Relaxed structures from a DFT study of C on O's site next to C on O's site in HfO2 (P21/c); on the O site with 4 Hf at a mean 2.20 Å and the O site with 3 Hf at a mean 2.08 Å

They can include metastable forms, forms that only their symmetry keeps from distorting, and reference structures, such as a clean host or a free molecule. Many lattices were held, and may come from another functional. Learned potentials proposed many of the starting structures, and made any amorphous part.

A supercell with the defect (2 C, 48 Hf and 94 O atoms, charge -1, net moment 1 μB), relaxed in HSE06:
144
Lattice="-4.2489 10.3633 -5.2169 4.2489 10.3633 5.2169 11.0918 -5.1816 -5.2374" pbc="T T T"
Hf 7.625 5.334 -9.011
O 6.138 6.488 -7.994
O 6.656 9.008 -7.737
O 6.642 3.836 -7.63
O 8.44 6.037 -7.085
O 8.521 0.889 -7.045
O 3.358 6.074 -7.01
O 8.49 11.206 -7.012
Hf 5.121 10.184 -6.757
Hf 5.074 4.975 -6.712
Hf 7.333 2.351 -6.26
Hf 7.308 7.535 -6.342
Hf 2.191 7.575 -6.295
O 9.011 -1.7 -6.039
O 3.918 3.461 -6.002
O 9.019 3.464 -6.006
O 9.022 8.615 -6.035
O -1.281 8.662 -6.031
O 3.91 8.663 -6.026
C 9.563 13.758 -5.935
O 10.858 -3.809 -5.42
O 10.861 1.272 -5.364
O 10.835 6.407 -5.362
O 5.74 1.248 -5.299
O 0.615 6.448 -5.342
O 5.739 6.448 -5.344
O 10.867 11.456 -5.289
O 0.624 11.612 -5.33
O 5.753 11.63 -5.348
C 10.788 14.238 -5.277
O 6.215 3.926 -5.064
O 1.068 9.106 -5.114
O 6.223 9.104 -5.132
O 8.063 1.71 -4.401
O 2.932 6.914 -4.413
O 8.045 6.88 -4.443
O -2.192 12.043 -4.442
O 2.934 12.09 -4.406
O 7.97 12.098 -4.357
Hf 9.772 -2.361 -4.167
Hf -0.514 7.982 -4.163
Hf 4.654 7.992 -4.16
Hf 4.683 13.159 -4.167
Hf 4.657 2.807 -4.118
Hf 9.802 2.79 -4.124
Hf 9.754 7.976 -4.142
Hf -0.487 13.153 -4.133
Hf 9.687 13.089 -3.878
Hf 11.961 5.401 -3.752
Hf 6.871 0.209 -3.673
Hf 11.993 0.229 -3.706
Hf 1.755 5.407 -3.695
Hf 6.892 5.388 -3.681
Hf 11.994 10.547 -3.708
Hf 1.747 10.576 -3.699
Hf 6.842 10.555 -3.711
Hf 6.876 15.772 -3.682
O 8.589 -0.871 -3.419
O 3.478 4.319 -3.406
O 8.613 4.293 -3.404
O -1.721 9.459 -3.428
O 3.472 9.497 -3.435
O 8.593 9.494 -3.423
O 3.487 14.691 -3.441
O 8.516 14.64 -3.31
O 10.434 1.311 -2.765
O 5.308 1.339 -2.703
O 0.193 6.529 -2.737
O 5.316 6.511 -2.729
O 10.394 6.507 -2.745
O 0.178 11.691 -2.728
O 5.306 11.685 -2.741
O 5.305 16.885 -2.729
O 10.463 11.613 -2.634
O 5.78 -1.336 -2.494
O 5.786 3.848 -2.475
O 10.959 3.849 -2.506
O 0.684 3.881 -2.505
O 0.629 9.035 -2.516
O 5.783 9.015 -2.53
O 10.894 9.006 -2.5
O 0.668 14.199 -2.492
O 5.772 14.205 -2.512
O 12.695 6.073 -1.864
O 2.509 0.882 -1.841
O 7.619 0.872 -1.802
O 2.493 6.047 -1.803
O 7.628 6.037 -1.806
O 2.484 11.206 -1.808
O 7.621 11.229 -1.809
O 2.473 16.414 -1.81
Hf -0.946 10.14 -1.556
Hf 4.196 15.348 -1.554
Hf 4.193 -0.224 -1.528
Hf 9.367 4.945 -1.535
Hf -0.877 4.975 -1.524
Hf 4.223 4.975 -1.523
Hf 4.217 10.142 -1.549
Hf 9.331 10.131 -1.515
Hf -0.884 15.293 -1.504
Hf 1.359 2.402 -1.101
Hf 6.441 2.375 -1.069
Hf 6.439 7.544 -1.095
Hf 1.32 7.57 -1.096
Hf 11.548 7.556 -1.095
Hf 1.316 12.723 -1.086
Hf 6.446 12.743 -1.105
Hf 1.194 17.937 -1.081
Hf 11.812 2.464 -1.018
O 3.058 3.47 -0.797
O 8.173 3.459 -0.806
O 3.062 8.612 -0.845
O 8.157 8.62 -0.82
O 3.044 13.818 -0.841
O 4.887 11.623 -0.16
O 4.873 6.441 -0.111
O 9.984 6.441 -0.125
O 5.367 9.113 0.049
O 5.346 3.922 0.124
O 10.517 3.945 0.099
O 0.248 3.965 0.109
O 0.239 9.096 0.1
O 10.461 9.102 0.112
O 0.251 14.203 0.133
O 5.355 14.305 0.09
O 2.061 6.928 0.815
O 7.172 6.912 0.798
O 12.306 6.892 0.78
O 2.068 12.105 0.79
O 7.194 12.1 0.777
O 2.036 17.262 0.785
Hf 3.793 13.2 1.032
Hf 3.789 8.011 1.072
Hf 8.9 7.977 1.07
Hf 6.006 5.399 1.536
Hf 6.042 10.572 1.466
O 2.638 9.583 1.662
O 2.604 4.296 1.807
O 7.762 9.514 1.771
O 2.632 14.679 1.793
O 4.53 11.778 2.404
O 4.413 6.519 2.504
O 4.981 9.058 2.602
Hf 3.411 10.333 3.503
